Relaxed structures from a DFT study of Mo substituting for Al at the Σ5 (210)[001] symmetric tilt grain boundary in L12 Al3Sc

They can include metastable forms and reference structures, such as a clean host or a free molecule. Learned potentials proposed many of the starting structures, and made any amorphous part.

A periodic cell (Al125MoSc42), relaxed in r2SCAN with the first 24 atoms held:
168
Lattice="12.2598 0 0 0 9.1379 0 0 0 26.415" pbc="T T T"
Al 2.043 1.541 0.216
Al 6.13 1.541 0.216
Al 10.217 1.541 0.216
Sc 0 8.482 0.871
Sc 4.087 8.482 0.871
Sc 8.173 8.482 0.871
Al 2.043 4.019 1.262
Al 6.13 4.019 1.262
Al 10.217 4.019 1.262
Al 0 2.273 1.929
Al 4.087 2.273 1.929
Al 8.173 2.273 1.929
Al 0 6.841 24.487
Al 4.087 6.841 24.487
Al 8.173 6.841 24.487
Al 2.043 8.588 25.153
Al 6.13 8.588 25.153
Al 10.217 8.588 25.153
Sc 0 3.913 25.544
Sc 4.087 3.913 25.544
Sc 8.173 3.913 25.544
Al 2.043 6.11 26.199
Al 6.13 6.11 26.199
Al 10.217 6.11 26.199
Al 2.044 6.921 2.259
Al 6.132 6.923 2.259
Al 10.217 6.923 2.259
Al 2.043 0.46 2.865
Al 6.132 0.461 2.865
Al 10.215 0.46 2.866
Sc -0.001 5.025 2.977
Sc 4.088 5.025 2.977
Sc 8.173 5.026 2.98
Al 0 7.792 3.835
Al 4.084 7.793 3.836
Al 8.173 7.794 3.836
Al 2.041 3.197 3.888
Al 6.129 3.198 3.887
Al 10.214 3.199 3.887
Sc 4.087 1.383 4.751
Sc 8.172 1.385 4.756
Sc 12.255 1.383 4.751
Al 2.042 5.923 4.821
Al 6.129 5.925 4.821
Al 10.215 5.927 4.821
Al 4.087 4.107 5.71
Al 8.171 4.112 5.719
Al 12.256 4.107 5.711
Al 2.042 8.684 5.657
Al 6.128 8.686 5.665
Al 10.215 8.687 5.666
Al 2.042 2.278 6.608
Al 6.13 2.284 6.613
Al 10.213 2.284 6.614
Sc 12.258 6.85 6.617
Sc 4.085 6.851 6.617
Sc 8.172 6.857 6.614
Al 0.007 0.457 7.521
Al 4.076 0.457 7.52
Al 8.172 0.461 7.524
Al 2.042 5.017 7.574
Al 6.13 5.025 7.57
Al 10.214 5.025 7.571
Sc 4.083 3.182 8.45
Al 2.041 7.799 8.407
Al 6.128 7.792 8.417
Al 10.215 7.793 8.418
Sc 0 3.184 8.45
Sc 8.171 3.188 8.483
Al 2.042 1.381 9.336
Al 6.114 1.382 9.337
Al 10.229 1.383 9.339
Al 0.006 5.899 9.397
Al 4.077 5.9 9.397
Al 8.17 5.926 9.392
Sc 0.02 8.69 10.277
Sc 4.062 8.691 10.275
Sc 8.17 8.707 10.283
Al 6.108 4.104 10.359
Al 10.233 4.104 10.359
Al 2.042 4.06 10.465
Al 2.04 6.77 10.936
Al 6.123 6.788 10.962
Al 10.215 6.785 10.96
Al 8.17 2.334 11.308
Al 0.067 2.377 11.365
Al 4.015 2.377 11.36
Al 6.098 0.636 11.944
Al 10.245 0.638 11.945
Al 2.043 0.774 12.013
Sc 8.171 5.227 12.336
Sc 0.014 5.269 12.367
Sc 4.069 5.269 12.367
Al 6.083 3.087 13.042
Al 10.251 3.087 13.043
Mo 2.043 3.181 13.032
Al 2.043 7.72 13.361
Al 6.154 7.683 13.407
Al 10.187 7.683 13.405
Sc 4.087 0.744 14.08
Sc 12.257 0.748 14.078
Sc 8.171 0.753 14.064
Al 2.043 5.256 14.426
Al 6.145 5.23 14.46
Al 10.199 5.231 14.46
Al -0.001 6.947 15.109
Al 4.084 6.948 15.11
Al 8.171 6.938 15.136
Al 2.042 2.248 15.385
Al 6.132 2.236 15.492
Al 10.214 2.236 15.492
Sc 0.014 4.146 16.08
Sc 4.071 4.146 16.08
Al 2.044 8.739 16.065
Al 6.13 8.718 16.069
Al 10.218 8.718 16.069
Sc 8.174 4.16 16.166
Al 0.016 1.39 17.029
Al 4.069 1.39 17.029
Al 8.172 1.379 17.041
Al 2.043 5.982 17.049
Al 6.125 5.977 17.079
Al 10.223 5.977 17.079
Al 2.042 3.238 17.966
Al 6.122 3.25 18.008
Al 10.223 3.251 18.009
Sc 0.003 7.791 17.95
Sc 4.082 7.79 17.95
Sc 8.172 7.788 17.959
Al 6.124 0.489 18.848
Al 10.222 0.489 18.848
Al 2.043 0.483 18.858
Al 0.011 5.051 18.876
Al 4.073 5.051 18.876
Al 8.172 5.054 18.899
Sc 0.003 2.314 19.807
Sc 4.081 2.314 19.806
Sc 8.173 2.313 19.808
Al 2.042 6.874 19.799
Al 6.124 6.877 19.801
Al 10.22 6.878 19.801
Al 2.042 4.139 20.747
Al 0 8.703 20.705
Al 4.085 8.703 20.705
Al 8.174 8.705 20.706
Al 6.126 4.137 20.755
Al 10.218 4.137 20.755
Al 2.042 1.379 21.598
Al 6.129 1.377 21.599
Al 10.216 1.377 21.599
Sc 0.001 5.969 21.657
Sc 4.083 5.969 21.656
Sc 8.172 5.97 21.656
Al 2.042 7.782 22.528
Al 6.127 7.782 22.528
Al 10.216 7.782 22.528
Al 0 3.24 22.581
Al 4.086 3.239 22.582
Al 8.172 3.238 22.582
Sc 0 0.469 23.441
Sc 4.086 0.467 23.442
Sc 8.173 0.466 23.444
Al 2.042 5.038 23.547
Al 6.127 5.037 23.548
Al 10.215 5.038 23.548
Al 2.043 2.365 24.16
Al 6.129 2.365 24.159
Al 10.216 2.366 24.158

A periodic cell (Al125MoSc42), relaxed in r2SCAN with the first 24 atoms held:
168
Lattice="12.2598 0 0 0 9.1379 0 0 0 26.415" pbc="T T T"
Al 2.043 1.541 0.216
Al 6.13 1.541 0.216
Al 10.217 1.541 0.216
Sc 0 8.482 0.871
Sc 4.087 8.482 0.871
Sc 8.173 8.482 0.871
Al 2.043 4.019 1.262
Al 6.13 4.019 1.262
Al 10.217 4.019 1.262
Al 0 2.273 1.929
Al 4.087 2.273 1.929
Al 8.173 2.273 1.929
Al 0 6.841 24.487
Al 4.087 6.841 24.487
Al 8.173 6.841 24.487
Al 2.043 8.588 25.153
Al 6.13 8.588 25.153
Al 10.217 8.588 25.153
Sc 0 3.913 25.544
Sc 4.087 3.913 25.544
Sc 8.173 3.913 25.544
Al 2.043 6.11 26.199
Al 6.13 6.11 26.199
Al 10.217 6.11 26.199
Al 2.044 6.939 2.252
Al 6.131 6.94 2.254
Al 10.217 6.939 2.254
Al 2.043 0.476 2.863
Al 6.13 0.479 2.862
Al 10.215 0.48 2.862
Sc 4.089 5.045 2.965
Sc 8.173 5.044 2.965
Sc 12.256 5.045 2.965
Al -0.001 7.819 3.826
Al 4.085 7.819 3.826
Al 8.172 7.817 3.829
Al 2.041 3.227 3.885
Al 6.129 3.226 3.886
Al 10.212 3.225 3.886
Sc 0 1.417 4.747
Sc 4.082 1.418 4.747
Sc 8.17 1.414 4.752
Al 2.042 5.957 4.808
Al 6.13 5.956 4.813
Al 10.212 5.957 4.812
Al 2.042 8.722 5.64
Al 4.085 4.149 5.707
Al 8.17 4.148 5.708
Al 12.257 4.149 5.706
Al 6.126 8.722 5.651
Al 10.216 8.723 5.652
Al 2.042 2.325 6.618
Al 6.125 2.329 6.61
Al 10.216 2.328 6.61
Sc 4.084 6.902 6.601
Sc 8.171 6.899 6.6
Sc 12.258 6.901 6.602
Al 0.015 0.519 7.505
Al 4.067 0.519 7.506
Al 8.17 0.505 7.506
Al 2.042 5.076 7.549
Al 6.128 5.069 7.56
Al 10.215 5.069 7.561
Al 2.041 7.84 8.387
Al 6.132 7.827 8.39
Al 10.209 7.828 8.389
Sc 8.171 3.232 8.465
Sc 0.005 3.253 8.459
Sc 4.076 3.251 8.462
Al 6.129 1.44 9.338
Al 10.213 1.441 9.339
Al 2.04 1.439 9.417
Al 0.021 5.98 9.387
Al 4.06 5.98 9.388
Al 8.17 5.953 9.376
Sc 4.1 8.748 10.226
Sc 8.17 8.726 10.237
Sc 12.239 8.748 10.226
Al 6.11 4.133 10.354
Al 10.229 4.133 10.354
Al 2.039 4.211 10.351
Al 6.127 6.812 10.94
Al 10.211 6.81 10.939
Al 2.04 6.968 10.991
Al 0.052 2.293 11.304
Al 4.027 2.291 11.307
Al 8.17 2.337 11.285
Al 6.131 0.585 11.944
Al 10.209 0.588 11.947
Mo 2.039 0.479 11.965
Sc 8.17 5.245 12.332
Sc 4.09 5.279 12.333
Sc 12.252 5.279 12.331
Al 2.035 2.993 12.92
Al 6.089 3.047 12.981
Al 10.247 3.048 12.978
Al 6.148 7.592 13.415
Al 10.196 7.593 13.415
Al 2.043 7.577 13.505
Sc 0.017 0.596 14.034
Sc 4.07 0.597 14.033
Sc 8.17 0.652 14.07
Al 2.044 5.087 14.44
Al 6.136 5.12 14.472
Al 10.212 5.119 14.471
Al 4.086 6.825 15.146
Al 12.258 6.824 15.144
Al 8.171 6.85 15.135
Al 2.044 2.174 15.42
Al 6.122 2.181 15.446
Al 10.223 2.181 15.444
Al 2.044 8.627 16.096
Al 6.131 8.652 16.069
Al 10.217 8.652 16.068
Sc 0 4.071 16.167
Sc 4.086 4.072 16.167
Sc 8.172 4.09 16.178
Al 0.007 1.303 17.012
Al 4.079 1.303 17.013
Al 8.172 1.318 17.028
Al 2.043 5.898 17.084
Al 6.13 5.91 17.09
Al 10.218 5.909 17.092
Al 2.042 3.179 18.006
Al 6.129 3.18 18.009
Al 10.217 3.179 18.009
Sc 4.089 7.719 17.962
Sc 8.172 7.723 17.955
Sc 12.256 7.718 17.961
Al 6.13 0.429 18.85
Al 2.042 0.415 18.859
Al 10.215 0.428 18.85
Al 0.004 4.993 18.908
Al 4.079 4.993 18.909
Al 8.172 5 18.911
Sc 0.001 2.256 19.806
Sc 4.084 2.256 19.807
Sc 8.172 2.264 19.808
Al 2.042 6.82 19.812
Al 6.128 6.829 19.811
Al 10.215 6.829 19.81
Al -0.001 8.656 20.705
Al 4.085 8.656 20.705
Al 8.173 8.663 20.705
Al 2.042 4.092 20.76
Al 6.128 4.093 20.763
Al 10.216 4.093 20.763
Al 2.042 1.339 21.599
Al 6.13 1.34 21.599
Al 10.216 1.339 21.598
Sc 4.087 5.934 21.67
Sc 8.172 5.937 21.667
Sc 12.257 5.934 21.67
Al 2.041 7.751 22.53
Al 6.128 7.753 22.533
Al 10.213 7.753 22.533
Al 0 3.208 22.584
Al 4.085 3.208 22.585
Al 8.172 3.21 22.586
Sc 0 0.444 23.431
Sc 4.085 0.444 23.431
Sc 8.173 0.445 23.435
Al 2.039 5.015 23.553
Al 6.127 5.017 23.554
Al 10.213 5.018 23.554
Al 2.043 2.343 24.16
Al 6.129 2.344 24.159
Al 10.216 2.345 24.16

A slab (Al125MoSc42), relaxed in r2SCAN with the first 24 atoms held:
168
Lattice="12.2598 0 0 0 9.1379 0 0 0 38.92" pbc="T T F"
Al 0.001 6.84 17.536
Al 4.088 6.84 17.536
Al 8.174 6.84 17.536
Al 2.044 8.568 18.208
Al 6.131 8.568 18.208
Al 10.217 8.568 18.208
Sc 0.001 3.914 18.576
Sc 4.088 3.914 18.576
Sc 8.174 3.914 18.576
Al 2.044 6.105 19.265
Al 6.131 6.105 19.265
Al 10.217 6.105 19.265
Al 2.044 1.536 19.653
Al 6.131 1.536 19.653
Al 10.217 1.536 19.653
Sc 0.001 8.483 20.342
Sc 4.088 8.483 20.342
Sc 8.174 8.483 20.342
Al 2.044 3.999 20.71
Al 6.131 3.999 20.71
Al 10.217 3.999 20.71
Al 0.001 2.271 21.382
Al 4.088 2.271 21.382
Al 8.174 2.271 21.382
Al 2.037 7.721 6.491
Al 6.124 7.721 6.49
Al 10.211 7.721 6.491
Sc 4.082 0.466 7.269
Sc 8.169 0.466 7.269
Sc 12.255 0.466 7.269
Al 2.037 5.135 7.479
Al 6.124 5.136 7.479
Al 10.21 5.135 7.479
Al 4.082 6.814 8.112
Al 8.168 6.814 8.112
Al 12.255 6.814 8.112
Al 2.041 2.311 8.267
Al 6.127 2.311 8.267
Al 10.214 2.311 8.267
Al 2.039 8.66 9.117
Al 6.126 8.66 9.117
Al 10.213 8.66 9.118
Sc 4.082 4.131 9.238
Sc 8.169 4.131 9.238
Sc 12.256 4.131 9.238
Al 4.083 1.38 10.035
Al 8.17 1.38 10.035
Al 12.256 1.38 10.035
Al 2.039 5.967 10.126
Al 6.126 5.967 10.126
Al 10.212 5.967 10.126
Al 2.04 3.2 11.013
Al 6.127 3.2 11.014
Al 10.213 3.2 11.014
Sc 4.083 7.79 11.016
Sc 8.169 7.79 11.016
Sc 12.256 7.79 11.016
Al 2.04 0.478 11.905
Al 6.127 0.478 11.905
Al 10.214 0.478 11.905
Al 4.083 5.048 11.951
Al 8.169 5.048 11.951
Al 12.256 5.048 11.951
Sc 4.084 2.3 12.837
Sc 8.17 2.3 12.837
Sc 12.257 2.3 12.837
Al 2.041 6.867 12.858
Al 6.127 6.868 12.858
Al 10.214 6.867 12.858
Al 2.041 4.129 13.798
Al 6.128 4.129 13.799
Al 10.214 4.129 13.798
Al 4.083 8.696 13.765
Al 8.17 8.696 13.765
Al 12.257 8.696 13.765
Al 2.04 1.371 14.644
Al 6.127 1.37 14.644
Al 10.213 1.371 14.644
Sc 4.084 5.965 14.72
Sc 8.171 5.965 14.72
Sc 12.257 5.965 14.72
Al -0.001 3.232 15.617
Al 4.086 3.232 15.618
Al 8.172 3.232 15.617
Al 2.041 7.782 15.586
Al 6.127 7.781 15.586
Al 10.214 7.782 15.586
Sc 0 0.467 16.506
Sc 4.086 0.467 16.507
Sc 8.173 0.467 16.506
Al 2.042 5.038 16.596
Al 6.128 5.038 16.596
Al 10.215 5.038 16.595
Al 2.043 2.37 17.192
Al 6.13 2.37 17.191
Al 10.216 2.37 17.192
Al 2.043 6.94 21.724
Al 6.13 6.939 21.727
Al 10.217 6.94 21.724
Al 2.044 0.471 22.32
Al 6.129 0.469 22.328
Al 10.215 0.47 22.321
Sc 0 5.039 22.414
Sc 4.089 5.038 22.412
Sc 8.172 5.037 22.412
Al 2.044 3.214 23.333
Al 6.128 3.213 23.335
Al 10.213 3.213 23.333
Al -0.001 7.805 23.291
Al 4.086 7.803 23.3
Al 8.172 7.803 23.3
Sc 4.081 1.396 24.208
Sc 8.176 1.397 24.208
Sc 12.258 1.398 24.19
Al 2.044 5.941 24.271
Al 6.129 5.941 24.278
Al 10.214 5.941 24.272
Al 2.04 8.696 25.111
Al 6.129 8.701 25.13
Al 10.216 8.696 25.112
Al 4.087 4.13 25.155
Al 8.171 4.128 25.156
Al 12.258 4.129 25.152
Al 2.042 2.292 26.07
Al 6.128 2.301 26.061
Al 10.214 2.294 26.069
Sc 4.082 6.87 26.08
Sc 8.176 6.87 26.08
Sc 12.258 6.881 26.06
Al 12.258 0.48 26.949
Al 4.09 0.475 26.973
Al 8.165 0.476 26.973
Al 6.129 5.042 27.004
Al 2.046 5.055 27.02
Al 10.213 5.054 27.019
Sc 4.096 3.216 27.9
Sc 8.16 3.216 27.9
Sc 12.258 3.229 27.881
Al 2.044 7.79 27.896
Al 6.128 7.762 27.915
Al 10.212 7.79 27.896
Al 1.99 1.444 28.848
Al 6.128 1.385 28.801
Al 10.264 1.444 28.847
Al 4.09 5.942 28.882
Al 8.165 5.941 28.882
Al 12.258 5.96 28.853
Sc 4.068 8.698 29.692
Sc 8.187 8.698 29.692
Sc 12.257 8.684 29.685
Al 1.997 4.073 29.777
Al 6.128 4.081 29.808
Al 10.261 4.071 29.777
Al 2.057 6.856 30.636
Al 10.198 6.855 30.636
Mo 12.258 2.279 30.735
Al 6.128 6.879 30.658
Al 4.101 2.238 30.788
Al 8.153 2.239 30.789
Al 1.968 0.606 31.391
Al 6.128 0.569 31.44
Al 10.288 0.608 31.39
Sc 4.092 5.024 31.637
Sc 8.161 5.024 31.639
Sc -0.001 5.052 31.652
Al 1.995 3.132 32.279
Al 10.26 3.134 32.279
Al 6.125 3.134 32.407

A slab (Al125MoSc42), relaxed in r2SCAN with the first 24 atoms held:
168
Lattice="12.2598 0 0 0 9.1379 0 0 0 38.92" pbc="T T F"
Al 0.001 6.84 17.536
Al 4.088 6.84 17.536
Al 8.174 6.84 17.536
Al 2.044 8.568 18.208
Al 6.131 8.568 18.208
Al 10.217 8.568 18.208
Sc 0.001 3.914 18.576
Sc 4.088 3.914 18.576
Sc 8.174 3.914 18.576
Al 2.044 6.105 19.265
Al 6.131 6.105 19.265
Al 10.217 6.105 19.265
Al 2.044 1.536 19.653
Al 6.131 1.536 19.653
Al 10.217 1.536 19.653
Sc 0.001 8.483 20.342
Sc 4.088 8.483 20.342
Sc 8.174 8.483 20.342
Al 2.044 3.999 20.71
Al 6.131 3.999 20.71
Al 10.217 3.999 20.71
Al 0.001 2.271 21.382
Al 4.088 2.271 21.382
Al 8.174 2.271 21.382
Al 2.038 7.723 6.492
Al 6.124 7.723 6.492
Al 10.211 7.723 6.492
Sc 4.082 0.467 7.272
Sc 8.169 0.467 7.272
Sc 12.255 0.467 7.272
Al 2.037 5.136 7.479
Al 6.124 5.136 7.479
Al 10.21 5.136 7.479
Al 4.082 6.814 8.111
Al 8.168 6.814 8.111
Al 12.255 6.814 8.111
Al 2.041 2.313 8.267
Al 6.127 2.313 8.267
Al 10.214 2.313 8.267
Al 2.039 8.661 9.119
Al 6.126 8.661 9.119
Al 10.213 8.661 9.119
Sc 4.083 4.133 9.238
Sc 8.169 4.133 9.238
Sc 12.256 4.133 9.238
Al 4.083 1.381 10.037
Al 8.17 1.381 10.037
Al 12.256 1.381 10.037
Al 2.039 5.968 10.127
Al 6.126 5.969 10.127
Al 10.212 5.968 10.127
Al 2.04 3.202 11.014
Al 6.127 3.202 11.014
Al 10.213 3.202 11.014
Sc 4.083 7.792 11.018
Sc 8.169 7.792 11.017
Sc 12.256 7.792 11.018
Al 2.04 0.479 11.905
Al 6.127 0.479 11.905
Al 10.214 0.48 11.905
Al 4.083 5.049 11.952
Al 8.169 5.049 11.951
Al 12.256 5.049 11.952
Sc 4.084 2.302 12.838
Sc 8.17 2.302 12.838
Sc 12.257 2.302 12.838
Al 2.041 6.869 12.859
Al 6.127 6.869 12.858
Al 10.214 6.869 12.858
Al 2.041 4.131 13.799
Al 6.128 4.131 13.799
Al 10.214 4.131 13.799
Al 4.083 8.698 13.766
Al 8.17 8.698 13.765
Al 12.257 8.698 13.766
Al 2.04 1.372 14.645
Al 6.127 1.372 14.644
Al 10.213 1.371 14.644
Sc 4.084 5.966 14.721
Sc 8.171 5.966 14.72
Sc 12.258 5.966 14.721
Al -0.001 3.233 15.618
Al 4.086 3.233 15.618
Al 8.172 3.233 15.618
Al 2.041 7.782 15.587
Al 6.127 7.783 15.586
Al 10.214 7.783 15.586
Sc -0.001 0.468 16.507
Sc 4.086 0.468 16.507
Sc 8.173 0.468 16.506
Al 2.042 5.038 16.597
Al 6.13 5.038 16.596
Al 10.215 5.038 16.596
Al 2.043 2.371 17.192
Al 6.13 2.37 17.192
Al 10.217 2.371 17.192
Al 2.044 6.938 21.726
Al 6.129 6.939 21.726
Al 10.218 6.94 21.727
Al 2.043 0.469 22.316
Al 6.13 0.47 22.321
Al 10.216 0.47 22.32
Sc 0.003 5.038 22.42
Sc 4.085 5.038 22.421
Sc 8.174 5.036 22.409
Al 2.042 3.208 23.327
Al 6.126 3.215 23.334
Al 10.218 3.215 23.334
Al 4.088 7.806 23.293
Al 8.173 7.805 23.298
Al 12.258 7.806 23.294
Sc 0.002 1.4 24.198
Sc 4.082 1.401 24.199
Sc 8.172 1.402 24.193
Al 2.043 5.944 24.284
Al 6.13 5.943 24.274
Al 10.214 5.944 24.274
Al 2.042 8.697 25.107
Al 6.131 8.706 25.115
Al 10.214 8.706 25.115
Al 0.012 4.134 25.167
Al 4.072 4.134 25.167
Al 8.172 4.133 25.152
Al 2.043 2.297 26.063
Al 6.133 2.299 26.053
Al 10.213 2.298 26.053
Sc -0.001 6.882 26.069
Sc 4.085 6.882 26.069
Sc 8.172 6.875 26.08
Al 0.006 0.482 26.966
Al 4.078 0.482 26.966
Al 8.171 0.481 26.963
Al 6.129 5.06 27.018
Al 10.218 5.059 27.017
Al 2.042 5.05 27.139
Sc 4.104 3.216 27.901
Sc 8.172 3.226 27.891
Sc 12.24 3.216 27.902
Al 2.042 7.789 27.883
Al 6.124 7.766 27.898
Al 10.221 7.766 27.898
Al 6.138 1.395 28.786
Al 10.205 1.394 28.787
Al 2.042 1.47 28.851
Al 0.039 5.91 28.889
Al 4.046 5.91 28.89
Al 8.172 5.945 28.875
Sc 0 8.692 29.671
Sc 4.084 8.695 29.67
Sc 8.172 8.695 29.673
Mo 2.04 4.102 29.825
Al 6.14 4.088 29.788
Al 10.201 4.09 29.787
Al 2.043 6.789 30.481
Al 6.109 6.87 30.624
Al 10.233 6.871 30.625
Al 0.022 2.276 30.742
Al 4.06 2.278 30.742
Al 8.171 2.242 30.805
Al 6.118 0.583 31.43
Al 10.22 0.582 31.428
Al 2.042 0.548 31.457
Sc 0.015 5.016 31.639
Sc 4.066 5.014 31.64
Sc 8.172 5.032 31.64
Al 2.038 3.041 32.386
Al 6.109 3.139 32.412
Al 10.233 3.137 32.411
